Relaxed point defects in PAs3Sb2In6 (P1)

Each is one defect in a periodic cell, named by the atoms that it adds and removes. Nearby atoms may have rearranged, and its site needn't be the most stable one. Unless it was free, the lattice is the bulk crystal's, which may come from another functional.

One In vacancy (As12In23P4Sb8, charge +1), loosely relaxed in r2SCAN+rVV10:
47
Lattice="7.561 0.0012 -7.183 -7.5614 -0.0015 -7.1835 0.0021 13.095 -7.183" pbc="T T T"
In 0.757 11.918 -18.759
As -0.608 9.734 -17.994
In -0.501 5.356 -15.413
In -0.748 9.686 -15.325
In -4.267 11.947 -15.307
In 3.312 11.976 -15.301
In 3.1 7.765 -15.129
P 0.667 3.312 -14.356
As 0.554 7.585 -14.391
P -3.142 9.829 -14.399
P 4.414 9.842 -14.392
Sb 0.644 11.963 -14.382
Sb -3.123 5.39 -14.34
In 0.697 3.395 -11.774
In -3.054 9.945 -11.825
In 4.499 9.943 -11.813
In -3.329 1.23 -11.66
In -7.084 7.45 -11.685
In 0.484 7.629 -11.713
In -3.215 5.204 -11.492
In 4.613 5.342 -11.452
In 0.72 12.104 -11.543
As -4.94 3.19 -10.897
Sb -0.641 1.146 -10.779
Sb -4.412 7.661 -10.78
Sb 3.165 7.672 -10.783
As -0.627 9.881 -10.792
As 3.252 12.021 -10.792
As -4.242 12.066 -10.798
As 3.108 3.296 -10.718
As -0.666 5.415 -10.731
In -4.545 3.154 -8.23
In 6.915 1.325 -8.093
In -0.754 9.686 -8.124
In 2.932 3.139 -8.021
In -0.494 5.298 -8.028
In -0.681 1.253 -7.939
In 3.095 7.741 -7.944
As -3.214 1.104 -7.188
As 4.42 1.098 -7.194
As 0.564 7.592 -7.181
Sb 0.616 12.008 -7.239
Sb -3.177 5.387 -7.148
P 0.601 3.223 -6.972
In -3.103 1.239 -4.508
Sb -0.303 1.691 -3.771
As -0.394 5.008 -3.703

One In vacancy (As12In23P4Sb8, charge +3), relaxed in r2SCAN+rVV10:
47
Lattice="7.561 0.0012 -7.183 -7.5614 -0.0015 -7.1835 0.0021 13.095 -7.183" pbc="T T T"
In 0.69 11.827 -18.715
As -0.61 9.681 -17.952
In -0.504 5.392 -15.332
In -0.752 9.674 -15.315
In -4.236 11.94 -15.274
In 3.277 11.903 -15.282
In 3.08 7.802 -15.071
P 0.638 3.317 -14.351
Sb -3.135 5.468 -14.374
As 0.556 7.594 -14.36
P -3.139 9.818 -14.416
Sb 0.605 11.973 -14.369
P 4.41 9.836 -14.331
In -3.106 9.827 -11.887
In 0.645 3.368 -11.752
In -6.972 7.556 -11.777
In 4.538 9.863 -11.775
In -3.328 1.059 -11.73
In 0.477 7.516 -11.712
In 0.913 11.417 -11.668
In 4.479 5.271 -11.582
In -3.149 5.358 -11.579
As -4.578 3.224 -10.828
Sb 3.146 7.628 -10.82
As -4.32 11.881 -10.751
Sb -0.675 1.094 -10.73
As 3.062 3.254 -10.668
As -0.663 5.371 -10.702
Sb -4.416 7.674 -10.696
As -0.744 9.68 -10.74
As 3.255 11.947 -10.73
In -4.569 3.156 -8.159
In -0.533 5.431 -8.055
In -0.802 9.667 -8.095
In 3.028 3.216 -8.007
In 3.095 7.804 -8.039
In -0.666 1.301 -7.909
In 6.882 1.218 -7.459
As -3.211 1.097 -7.183
As 4.308 1.06 -7.21
Sb -3.192 5.395 -7.194
As 0.601 7.628 -7.208
Sb 0.656 11.904 -7.203
P 0.627 3.33 -7.052
In -3.737 1.066 -4.628
Sb 0.464 3.02 -4.489
As -0.534 5.334 -3.638

One In vacancy (As12In23P4Sb8, charge -1), loosely relaxed in r2SCAN+rVV10:
47
Lattice="7.561 0.0012 -7.183 -7.5614 -0.0015 -7.1835 0.0021 13.095 -7.183" pbc="T T T"
In 0.697 11.874 -18.716
As -0.663 9.747 -17.998
In -0.488 5.415 -15.507
In -0.731 9.718 -15.337
In -4.272 11.974 -15.308
In 3.314 11.979 -15.311
In 3.121 7.772 -15.107
P -3.159 9.799 -14.466
As 0.559 7.604 -14.405
P 4.434 9.86 -14.4
Sb -6.93 11.998 -14.361
Sb 0.64 11.992 -14.371
P 0.611 3.377 -14.338
In 4.414 9.76 -11.796
In -3.103 9.857 -11.844
In -3.293 1.085 -11.696
In 0.806 3.395 -11.703
In -7.104 7.485 -11.686
In 0.627 7.566 -11.695
In -3.069 5.314 -11.553
In 0.671 11.894 -11.544
Sb 3.378 7.211 -11.078
As 6.558 5.424 -10.989
As 3.325 3.626 -10.925
Sb -0.622 1.152 -10.762
Sb -4.442 7.621 -10.767
As -0.645 9.732 -10.813
As 3.207 11.923 -10.789
As -4.319 11.987 -10.798
As -4.444 3.273 -10.677
As -0.61 5.436 -10.695
In 3.001 3.205 -8.296
In 3.183 7.695 -8.15
In -0.731 9.709 -8.134
In 6.89 1.3 -7.95
In -4.525 3.254 -7.968
In -0.571 5.454 -7.982
In -0.673 1.304 -7.93
As 4.337 1.148 -7.188
P 0.674 3.343 -7.156
Sb 4.467 5.391 -7.202
As 0.688 7.661 -7.226
As -3.197 1.108 -7.137
Sb -3.179 5.539 -6.713
In 0.653 3.491 -4.538
In -3.347 1.221 -4.447
Sb -0.641 1.16 -3.584

One In vacancy (As12In23P4Sb8, charge -3), loosely relaxed in r2SCAN+rVV10:
47
Lattice="7.561 0.0012 -7.183 -7.5614 -0.0015 -7.1835 0.0021 13.095 -7.183" pbc="T T T"
In 0.69 11.873 -18.711
As -0.678 9.751 -17.983
In -0.467 5.435 -15.428
In -0.728 9.704 -15.322
In -4.251 11.987 -15.303
In 3.322 11.958 -15.302
In 3.183 7.685 -15.128
P 0.663 3.348 -14.371
Sb -3.124 5.439 -14.377
As 0.614 7.631 -14.362
P -3.144 9.839 -14.405
P 4.413 9.833 -14.361
Sb -6.923 11.999 -14.36
Sb 0.642 11.993 -14.368
In 0.813 3.379 -11.767
In 4.379 9.736 -11.751
In -3.104 9.862 -11.819
In -3.288 1.079 -11.731
In -7.106 7.488 -11.683
In 0.649 7.603 -11.678
In -3.065 5.312 -11.592
In 0.667 11.883 -11.535
As 3.282 3.561 -10.884
As 6.647 5.423 -10.86
Sb 3.333 7.258 -10.916
Sb -0.63 1.158 -10.768
As -4.47 3.238 -10.757
As -0.569 5.431 -10.77
Sb -4.445 7.632 -10.761
As -0.665 9.741 -10.769
As 3.203 11.937 -10.788
As -4.331 11.99 -10.787
In 3.006 3.221 -8.273
In -4.461 3.332 -8.089
In -0.63 5.431 -8.112
In 3.102 7.793 -8.14
In -0.747 9.701 -8.087
In 6.909 1.31 -7.975
In -0.676 1.309 -7.932
As -3.213 1.13 -7.173
As 4.358 1.131 -7.212
P 0.655 3.357 -7.189
As 0.61 7.617 -7.186
Sb -3.121 5.443 -6.778
In 0.639 3.503 -4.586
In -3.359 1.213 -4.48
Sb -0.648 1.159 -3.61

One In vacancy (As12In23P4Sb8, charge +2, atomic moments summing to 0.5 μB), relaxed in r2SCAN+rVV10:
47
Lattice="7.561 0.0012 -7.183 -7.5614 -0.0015 -7.1835 0.0021 13.095 -7.183" pbc="T T T"
In 0.746 11.854 -18.736
As -0.598 9.704 -17.95
In 3.282 11.88 -15.352
In -0.529 5.367 -15.335
In -0.763 9.68 -15.302
In -4.22 11.965 -15.252
In 3.068 7.787 -15.086
P 0.634 3.295 -14.38
Sb -3.156 5.452 -14.35
As 0.539 7.578 -14.367
P -3.15 9.824 -14.388
Sb 0.613 11.985 -14.393
P 4.402 9.828 -14.337
In -3.342 1.078 -11.754
In 0.674 3.324 -11.784
In -7.02 7.531 -11.759
In -3.152 9.898 -11.839
In 4.541 9.896 -11.776
In 0.451 7.502 -11.713
In 0.902 11.421 -11.687
In -3.157 5.344 -11.549
In 4.381 5.281 -11.534
Sb -0.685 1.078 -10.782
As -4.592 3.218 -10.819
Sb 3.119 7.676 -10.801
As -0.759 9.675 -10.752
As -4.273 12.026 -10.797
As 3.059 3.195 -10.694
As -0.654 5.329 -10.713
Sb -4.442 7.68 -10.712
As 3.242 11.972 -10.725
In -4.545 3.114 -8.149
In -0.559 5.41 -8.058
In -0.802 9.661 -8.103
In -0.748 1.282 -7.975
In 2.985 3.228 -8.05
In 3.087 7.804 -8.006
In 6.843 1.21 -7.485
As 4.269 1.058 -7.231
Sb -3.217 5.386 -7.169
As 0.581 7.608 -7.199
Sb 0.651 11.904 -7.223
As -3.215 1.094 -7.098
P 0.58 3.293 -7.078
Sb 0.408 2.988 -4.508
In -3.014 1.17 -4.403
As -0.606 5.303 -3.644

One In vacancy (As12In23P4Sb8, charge -2, atomic moments summing to 0.5 μB), loosely relaxed in r2SCAN+rVV10:
47
Lattice="7.561 0.0012 -7.183 -7.5614 -0.0015 -7.1835 0.0021 13.095 -7.183" pbc="T T T"
In 0.698 11.87 -18.712
As -0.671 9.751 -17.987
In -0.485 5.427 -15.471
In -0.734 9.716 -15.327
In -4.264 11.98 -15.307
In 3.313 11.973 -15.304
In 3.128 7.764 -15.111
P 0.626 3.364 -14.356
Sb -3.112 5.424 -14.379
As 0.572 7.616 -14.375
P -3.156 9.82 -14.43
P 4.422 9.857 -14.368
Sb -6.929 11.999 -14.359
Sb 0.638 11.994 -14.368
In 4.392 9.743 -11.759
In -3.106 9.855 -11.83
In -3.291 1.079 -11.715
In 0.799 3.39 -11.736
In -7.096 7.496 -11.678
In 0.649 7.59 -11.675
In -3.061 5.308 -11.57
In 0.668 11.887 -11.539
Sb 3.372 7.214 -10.992
As 3.293 3.578 -10.912
As 6.609 5.434 -10.927
Sb -0.626 1.152 -10.771
Sb -4.434 7.617 -10.754
As -0.659 9.738 -10.79
As 3.203 11.931 -10.788
As -4.324 11.984 -10.789
As -4.454 3.254 -10.718
As -0.589 5.437 -10.726
In 3.016 3.222 -8.285
In 3.142 7.751 -8.157
In -0.745 9.709 -8.112
In 6.895 1.304 -7.962
In -4.505 3.264 -8.027
In -0.558 5.442 -8.042
In -0.674 1.307 -7.938
As -3.2 1.107 -7.153
As 4.344 1.144 -7.203
P 0.679 3.338 -7.171
As 0.653 7.651 -7.197
Sb -3.153 5.495 -6.835
In 0.648 3.496 -4.558
In -3.353 1.207 -4.463
Sb -0.645 1.158 -3.598

One Sb vacancy (As12In24P4Sb7, charge +1), relaxed in r2SCAN+rVV10:
47
Lattice="7.561 0.0012 -7.183 -7.5614 -0.0015 -7.1835 0.0021 13.095 -7.183" pbc="T T T"
In 0.772 11.997 -18.873
As -0.543 9.838 -17.988
In -0.752 9.76 -15.323
In 3.256 11.931 -15.338
In -0.479 5.417 -15.244
In -4.232 12.037 -15.172
In 3.097 7.837 -15.107
P 0.533 3.172 -14.547
As 0.566 7.666 -14.355
P -3.146 9.85 -14.393
P 4.425 9.876 -14.337
Sb 0.618 12.022 -14.32
In -3.241 1.078 -11.874
In 0.626 3.239 -11.937
In -3.117 9.913 -11.837
In 4.551 9.937 -11.765
In -7.049 7.596 -11.727
In 0.501 7.587 -11.705
In 4.383 5.31 -11.564
In 0.932 11.485 -11.597
In -3.117 5.308 -11.533
As 3.062 3.186 -10.803
As -0.574 5.348 -10.81
Sb 3.156 7.707 -10.765
As -4.268 12.041 -10.805
Sb -0.684 1.097 -10.732
As -4.444 3.122 -10.706
As 6.891 5.44 -10.719
Sb -4.422 7.675 -10.738
As -0.741 9.715 -10.708
As 3.3 12.051 -10.699
In 6.68 1.299 -8.618
In 2.951 3.207 -8.155
In -0.53 5.413 -8.142
In -4.536 3.105 -8
In 3.099 7.795 -7.961
In -0.729 9.754 -8.043
In -0.762 1.285 -7.925
Sb 0.574 12.151 -7.365
As 4.331 1.1 -7.322
Sb -3.183 5.437 -7.189
Sb 4.397 5.414 -7.163
As 0.575 7.622 -7.184
P 0.589 3.312 -7.147
As -3.139 1.108 -6.866
In 0.812 3.615 -4.629
In -2.776 1.163 -4.062

One Sb vacancy (As12In24P4Sb7, charge +3), relaxed in r2SCAN+rVV10:
47
Lattice="7.561 0.0012 -7.183 -7.5614 -0.0015 -7.1835 0.0021 13.095 -7.183" pbc="T T T"
In 0.713 11.862 -18.73
As -0.631 9.757 -17.962
In -0.496 5.464 -15.263
In -0.742 9.716 -15.331
In 3.306 11.933 -15.285
In -4.223 11.964 -15.311
In 3.099 7.843 -15.138
P 0.67 3.364 -14.368
As 0.593 7.667 -14.361
P -3.126 9.849 -14.432
Sb 0.631 12.002 -14.379
Sb -3.137 5.473 -14.342
P 4.424 9.858 -14.343
In -3.103 9.84 -11.906
In -3.267 1.057 -11.8
In 0.673 3.395 -11.775
In 4.516 9.86 -11.788
In 4.46 5.347 -11.657
In -7.037 7.602 -11.73
In 0.5 7.615 -11.726
In 0.926 11.439 -11.678
In -3.108 5.323 -11.543
Sb -0.642 1.12 -10.752
As -4.449 3.163 -10.759
As 3.118 3.282 -10.757
As -0.603 5.443 -10.777
Sb -4.422 7.667 -10.75
Sb 3.135 7.653 -10.783
As -4.312 11.885 -10.753
As 3.272 11.978 -10.767
As 6.92 5.433 -10.728
As -0.751 9.738 -10.731
In -0.481 5.464 -8.152
In -4.514 3.21 -8.113
In 3.049 3.256 -8.118
In -0.777 9.685 -8.083
In 3.104 7.815 -7.995
In -0.662 1.3 -7.929
In 6.918 1.262 -7.468
As 4.336 1.11 -7.27
As -3.192 1.108 -7.197
P 0.652 3.355 -7.212
Sb -3.13 5.468 -7.244
As 0.605 7.642 -7.179
Sb 0.679 11.935 -7.216
In -3.737 1.052 -4.654
In 0.896 3.76 -4.743

One Sb vacancy (As12In24P4Sb7, charge -1), relaxed in r2SCAN+rVV10:
47
Lattice="7.561 0.0012 -7.183 -7.5614 -0.0015 -7.1835 0.0021 13.095 -7.183" pbc="T T T"
In 0.927 11.964 -18.736
As -0.538 9.865 -17.903
In -0.505 5.349 -15.326
In -4.153 11.954 -15.343
In -0.661 9.799 -15.194
In 3.256 12.002 -15.242
In 3.122 7.787 -15.094
P 0.609 3.147 -14.554
As 0.583 7.592 -14.36
P -3.09 9.84 -14.339
P 4.424 9.86 -14.335
Sb -6.801 11.818 -14.341
Sb 0.636 12.08 -14.05
In 0.642 3.318 -11.935
In -3.275 1.115 -11.824
In -3.073 9.996 -11.751
In 4.544 9.98 -11.754
In -7.064 7.609 -11.707
In 0.454 7.671 -11.703
In -3.25 5.262 -11.556
In 4.384 5.377 -11.512
In 0.494 12.402 -10.984
Sb -0.649 1.096 -10.851
As -4.78 3.122 -10.905
As 3.05 3.235 -10.801
As -0.673 5.398 -10.83
Sb 3.118 7.756 -10.758
As -0.634 9.899 -10.764
As 3.184 12.045 -10.809
Sb -4.42 7.711 -10.741
As -4.11 12.218 -10.749
In -4.521 3.112 -8.24
In -0.678 1.192 -8.064
In 3.013 3.125 -8.138
In -0.489 5.322 -8.148
In -0.772 9.645 -8.137
In 3.122 7.807 -7.942
As 4.554 1.092 -7.347
As -3.165 1.094 -7.168
P 0.615 3.212 -7.186
Sb -3.157 5.371 -7.185
Sb 4.398 5.398 -7.187
As 0.578 7.564 -7.187
In 0.075 3.001 -4.614
In -2.693 1.453 -4.514
As -0.637 5.395 -3.607
In -0.464 0.964 -1.196

One Sb vacancy (As12In24P4Sb7, charge -3), relaxed in r2SCAN+rVV10:
47
Lattice="7.561 0.0012 -7.183 -7.5614 -0.0015 -7.1835 0.0021 13.095 -7.183" pbc="T T T"
In 0.886 11.899 -18.79
As -0.562 9.783 -17.959
In -0.475 5.338 -15.344
In -0.715 9.779 -15.273
In -4.186 12.022 -15.251
In 3.22 12.01 -15.297
In 3.118 7.805 -15.129
P 0.541 3.11 -14.539
As 0.571 7.611 -14.377
P 4.433 9.883 -14.378
Sb -6.896 12.027 -14.397
P -3.121 9.852 -14.329
Sb 0.624 12.008 -14.161
In 0.646 3.296 -11.941
In 4.529 9.971 -11.792
In -3.307 1.08 -11.712
In -7.074 7.513 -11.699
In 0.449 7.731 -11.702
In -3.024 10.003 -11.727
In -3.209 5.227 -11.538
In 4.465 5.351 -11.502
In 0.598 12.636 -11.183
Sb -0.64 1.068 -10.835
As -4.695 3.134 -10.784
As 3.077 3.231 -10.825
As -0.643 5.423 -10.85
Sb -4.4 7.693 -10.779
Sb 3.138 7.724 -10.771
As -0.555 10.03 -10.795
As -4.152 12.206 -10.785
As 3.209 11.986 -10.729
In 2.988 3.138 -8.173
In -0.511 5.358 -8.179
In -4.542 3.058 -8.106
In -0.718 9.75 -8.149
In -0.673 1.215 -8.047
In 3.109 7.806 -7.937
As 4.385 1.098 -7.179
P 0.622 3.276 -7.229
Sb -3.172 5.392 -7.176
Sb 4.409 5.399 -7.19
As 0.558 7.603 -7.201
As -3.106 1.098 -6.979
In 0.255 2.686 -4.663
In -2.549 1.416 -4.161
As -0.545 5.217 -3.644
In -0.83 1.075 -1.422

One Sb vacancy (As12In24P4Sb7, charge -2, atomic moments summing to 0.5 μB), relaxed in r2SCAN+rVV10:
47
Lattice="7.561 0.0012 -7.183 -7.5614 -0.0015 -7.1835 0.0021 13.095 -7.183" pbc="T T T"
In 0.905 11.937 -18.769
As -0.546 9.823 -17.939
In -0.479 5.348 -15.327
In -4.177 11.978 -15.3
In 3.249 12 -15.28
In -0.687 9.784 -15.244
In 3.123 7.792 -15.105
P 0.583 3.141 -14.529
As 0.579 7.606 -14.362
P 4.436 9.868 -14.364
Sb -6.859 11.947 -14.38
P -3.103 9.84 -14.337
Sb 0.641 12.035 -14.129
In 0.644 3.323 -11.926
In -3.296 1.087 -11.758
In 4.54 9.973 -11.78
In -7.067 7.558 -11.707
In 0.447 7.708 -11.694
In -3.04 9.99 -11.742
In -3.238 5.239 -11.539
In 4.424 5.361 -11.498
In 0.545 12.55 -11.115
Sb -0.644 1.088 -10.845
As -4.75 3.116 -10.842
As 3.057 3.237 -10.794
As -0.669 5.417 -10.828
Sb -4.412 7.7 -10.755
Sb 3.129 7.739 -10.764
As -0.585 9.982 -10.786
As 3.196 12.004 -10.772
As -4.126 12.205 -10.775
In -4.531 3.084 -8.169
In -0.501 5.337 -8.152
In -0.669 1.197 -8.061
In 3.001 3.126 -8.136
In -0.732 9.709 -8.147
In 3.121 7.799 -7.938
As 4.467 1.09 -7.256
P 0.613 3.235 -7.194
Sb -3.164 5.376 -7.17
Sb 4.41 5.394 -7.18
As 0.571 7.585 -7.197
As -3.134 1.088 -7.086
In 0.145 2.831 -4.614
In -2.647 1.434 -4.368
As -0.589 5.299 -3.62
In -0.651 1.058 -1.333

One Sb vacancy (As12In24P4Sb7, charge -4, atomic moments summing to 0.5 μB), relaxed in r2SCAN+rVV10:
47
Lattice="7.561 0.0012 -7.183 -7.5614 -0.0015 -7.1835 0.0021 13.095 -7.183" pbc="T T T"
In 0.831 11.868 -18.798
As -0.633 9.786 -17.953
In -0.464 5.363 -15.34
In -0.72 9.802 -15.268
In -4.218 12.023 -15.299
In 3.228 12.01 -15.319
In 3.123 7.806 -15.136
P 0.592 3.184 -14.477
As 0.573 7.633 -14.375
P 4.431 9.885 -14.381
P -3.13 9.867 -14.333
Sb 0.638 12.016 -14.176
In 0.727 3.308 -11.897
In 4.464 9.978 -11.789
In -3.315 1.056 -11.72
In -7.093 7.539 -11.685
In 0.441 7.693 -11.695
In -3.042 9.994 -11.717
In -3.154 5.228 -11.531
In 4.458 5.315 -11.49
In 0.415 12.664 -11.206
Sb -0.637 1.077 -10.845
As 3.163 3.135 -10.821
As -4.642 3.16 -10.798
As -0.596 5.401 -10.813
Sb -4.404 7.676 -10.787
Sb 3.125 7.691 -10.765
As -0.562 9.987 -10.811
As 3.097 11.987 -10.77
As -4.215 12.177 -10.799
In 2.992 3.116 -8.167
In -0.719 9.769 -8.161
In -0.673 1.224 -8.052
In -4.522 3.077 -8.133
In -0.482 5.358 -8.139
In 3.117 7.808 -7.928
As 4.418 1.088 -7.188
P 0.634 3.271 -7.191
Sb -3.155 5.4 -7.167
Sb 4.416 5.395 -7.187
As 0.563 7.627 -7.187
Sb 0.637 12.066 -7.229
As -3.127 1.089 -7.03
In 0.285 2.705 -4.565
In -2.454 1.248 -4.213
As -0.549 5.249 -3.637
In -0.771 1.218 -1.457

One As vacancy (As11In24P4Sb8, charge +1), loosely relaxed in r2SCAN+rVV10:
47
Lattice="7.561 0.0012 -7.183 -7.5614 -0.0015 -7.1835 0.0021 13.095 -7.183" pbc="T T T"
In 0.69 11.83 -18.769
As -0.7 9.715 -17.967
In -0.798 9.749 -15.324
In -4.291 11.972 -15.328
In 3.263 11.977 -15.284
In -0.559 5.437 -15.128
In 3.163 7.756 -15.115
P 0.648 3.324 -14.405
As 0.59 7.669 -14.43
P -3.179 9.861 -14.378
P 4.385 9.866 -14.376
Sb 0.602 11.992 -14.366
In 0.849 3.426 -11.811
In 0.531 7.609 -11.753
In -3.151 9.884 -11.814
In 4.418 9.868 -11.798
In -3.259 1.116 -11.687
In -3.048 5.337 -11.603
In 0.685 11.892 -11.554
In 5.232 5.374 -11.329
Sb -0.553 1.159 -10.78
As -4.484 3.31 -10.76
As 3.313 3.373 -10.804
As -0.562 5.422 -10.818
Sb 3.233 7.519 -10.827
Sb -4.492 7.591 -10.758
As -0.703 9.745 -10.784
As -4.368 11.983 -10.758
As 3.21 11.984 -10.786
In 3.003 3.151 -8.175
In -0.564 5.439 -8.184
In -4.488 3.242 -8.092
In -0.795 9.712 -8.116
In -0.697 1.287 -7.956
In 3.049 7.863 -8.042
In 6.852 1.268 -7.924
As -3.222 1.095 -7.209
As 4.329 1.104 -7.156
P 0.615 3.356 -7.213
Sb 4.321 5.459 -7.237
As 0.545 7.618 -7.186
Sb 0.614 11.973 -7.201
Sb -3.094 5.434 -6.988
In -3.317 1.099 -4.561
In 0.631 3.372 -4.645
In 0.393 7.484 -4.526
Sb -0.697 1.138 -3.553

One As vacancy (As11In24P4Sb8, charge +3), relaxed in r2SCAN+rVV10:
47
Lattice="7.561 0.0012 -7.183 -7.5614 -0.0015 -7.1835 0.0021 13.095 -7.183" pbc="T T T"
In 0.681 11.802 -18.839
As -0.692 9.771 -17.95
As 3.128 11.921 -17.901
In -0.439 5.46 -15.312
In -0.764 9.748 -15.318
In -4.254 11.938 -15.349
In 3.271 11.935 -15.256
In 3.117 7.84 -15.167
P 0.634 3.323 -14.416
Sb -3.091 5.528 -14.389
As 0.601 7.678 -14.418
P -3.122 9.883 -14.354
P 4.439 9.85 -14.377
Sb 0.637 11.966 -14.333
In 0.214 3.376 -11.942
In 0.485 7.661 -11.811
In -3.076 9.903 -11.798
In 4.478 9.889 -11.832
In -3.231 1.043 -11.662
In 4.683 5.749 -11.672
In -7.043 7.654 -11.724
In -3.117 5.338 -11.547
In 0.716 11.85 -11.538
As -4.447 3.213 -10.777
As -0.594 5.51 -10.756
Sb -4.419 7.684 -10.776
As -0.669 9.776 -10.776
As 3.222 11.949 -10.788
Sb -0.569 1.045 -10.725
Sb 3.057 7.726 -10.701
In -4.531 3.182 -8.127
In -0.467 5.463 -8.111
In -0.76 9.729 -8.149
In 6.907 1.247 -7.954
In -0.635 1.232 -7.931
In 3.073 7.885 -7.899
In 3.084 3.192 -7.592
As -3.189 1.084 -7.256
As 4.412 1.03 -7.151
P 0.615 3.326 -7.215
Sb -3.143 5.44 -7.221
As 0.567 7.669 -7.17
Sb 0.66 11.97 -7.241
In -3.059 0.638 -4.71
In 0.689 3.353 -4.648
Sb -0.606 1.138 -3.566
As -0.508 5.42 -3.573

One As vacancy (As11In24P4Sb8, charge -1), relaxed in r2SCAN+rVV10:
47
Lattice="7.561 0.0012 -7.183 -7.5614 -0.0015 -7.1835 0.0021 13.095 -7.183" pbc="T T T"
In 0.699 11.732 -18.771
As -0.552 9.454 -18.046
In -0.826 5.452 -15.538
In -0.752 9.689 -15.396
In -4.283 11.962 -15.335
In 3.27 11.979 -15.294
In 3.13 7.703 -15.037
P 0.564 3.45 -14.483
As 0.51 7.544 -14.467
P -3.147 9.845 -14.403
Sb 0.59 11.972 -14.391
P 4.361 9.856 -14.349
In 0.756 3.413 -11.894
In 0.471 7.628 -11.79
In -3.106 9.888 -11.822
In 4.532 9.861 -11.762
In -3.226 1.129 -11.715
In 0.696 12.011 -11.555
In -3.058 5.297 -11.464
In 4.99 5.413 -10.98
Sb -0.533 1.091 -10.82
As 3.203 3.33 -10.826
As -0.548 5.424 -10.795
Sb 3.133 7.627 -10.802
As -0.677 9.816 -10.786
As -4.337 11.984 -10.782
As 3.255 11.987 -10.807
As -4.453 3.245 -10.693
Sb -4.406 7.622 -10.697
In 2.955 3.167 -8.191
In -0.519 5.404 -8.158
In -0.82 9.709 -8.113
In -0.716 1.274 -7.996
In 6.89 1.312 -8.014
In -4.508 3.287 -8.016
In 3.021 7.837 -7.996
As -3.239 1.096 -7.187
As 4.356 1.123 -7.204
P 0.611 3.301 -7.207
As 0.524 7.626 -7.168
Sb 0.607 11.988 -7.225
Sb 4.231 5.44 -7.077
Sb -3.025 5.432 -6.837
In 0.731 3.937 -4.652
In -3.214 1.116 -4.518
In 0.556 6.965 -4.547
Sb -0.548 1.415 -3.655

One As vacancy (As11In24P4Sb8, charge -3), relaxed in r2SCAN+rVV10:
47
Lattice="7.561 0.0012 -7.183 -7.5614 -0.0015 -7.1835 0.0021 13.095 -7.183" pbc="T T T"
In 0.662 11.764 -18.711
As -0.615 9.53 -18.002
In -0.492 5.243 -15.891
In -0.749 9.634 -15.33
In -4.261 11.965 -15.294
In 3.294 11.967 -15.287
In 3.055 7.744 -15.121
As 0.492 7.472 -14.435
P -3.157 9.832 -14.378
P 4.384 9.833 -14.355
Sb 0.616 11.95 -14.37
P 0.66 3.337 -14.332
Sb -3.037 5.453 -14.333
In 0.864 3.393 -11.793
In 0.423 7.633 -11.778
In -3.228 9.834 -11.786
In -3.22 1.114 -11.733
In 4.485 9.893 -11.747
In -3.124 5.336 -11.524
In 0.648 11.99 -11.534
In 5.004 5.665 -11.288
Sb -0.547 1.107 -10.775
As 3.331 3.455 -10.778
As -0.586 5.398 -10.8
Sb -4.671 7.587 -10.773
Sb 3.052 7.693 -10.78
As -0.776 9.825 -10.802
As -4.358 12.017 -10.776
As 3.212 12.009 -10.779
As -4.435 3.211 -10.727
In -0.506 5.397 -8.172
In -4.506 3.21 -8.065
In 3.022 3.283 -8.124
In -0.794 9.675 -8.149
In -0.638 1.293 -7.95
In 6.939 1.289 -7.964
In 3.085 7.756 -7.969
As 4.375 1.128 -7.213
As 0.557 7.623 -7.197
Sb 0.62 11.946 -7.188
As -3.172 1.088 -7.147
P 0.66 3.333 -7.128
Sb -3.106 5.436 -7.029
In 0.125 6.94 -4.589
In -3.192 1.167 -4.465
In 0.704 3.994 -4.463
Sb -0.513 1.394 -3.62

One As vacancy (As11In24P4Sb8, charge +2, atomic moments summing to 0.4 μB), relaxed in r2SCAN+rVV10:
47
Lattice="7.561 0.0012 -7.183 -7.5614 -0.0015 -7.1835 0.0021 13.095 -7.183" pbc="T T T"
In 0.674 11.835 -18.792
As -0.685 9.773 -17.94
In -0.423 5.447 -15.353
In -0.763 9.735 -15.299
In -4.255 11.96 -15.326
In 3.277 11.95 -15.288
In 3.11 7.819 -15.133
P 0.676 3.335 -14.405
Sb -3.074 5.547 -14.396
As 0.589 7.662 -14.383
P -3.137 9.876 -14.362
P 4.43 9.859 -14.381
Sb 0.64 11.973 -14.343
In 0.551 3.419 -11.876
In -3.1 9.898 -11.803
In 4.482 9.873 -11.829
In -3.217 1.064 -11.71
In -7.1 7.615 -11.727
In 0.51 7.657 -11.748
In -3.096 5.339 -11.57
In 4.363 5.235 -11.517
In 0.725 11.867 -11.541
Sb -0.553 1.116 -10.754
As -4.439 3.222 -10.815
As -0.582 5.484 -10.754
Sb 3.124 7.647 -10.755
Sb -4.458 7.666 -10.758
As -0.678 9.791 -10.782
As 3.249 11.957 -10.783
As -4.409 11.959 -10.749
In -4.503 3.238 -8.173
In -0.484 5.459 -8.105
In -0.762 9.731 -8.148
In -0.638 1.245 -7.95
In 3.065 7.879 -7.965
In 6.935 1.265 -7.942
In 3.085 3.229 -7.703
As -3.192 1.119 -7.258
As 4.412 1.06 -7.194
P 0.626 3.33 -7.21
As 0.57 7.667 -7.173
Sb 0.656 11.972 -7.214
Sb -3.136 5.444 -7.146
In -3.116 0.818 -4.677
In 0.687 3.4 -4.63
Sb -0.598 1.158 -3.566
As -0.652 5.412 -3.609
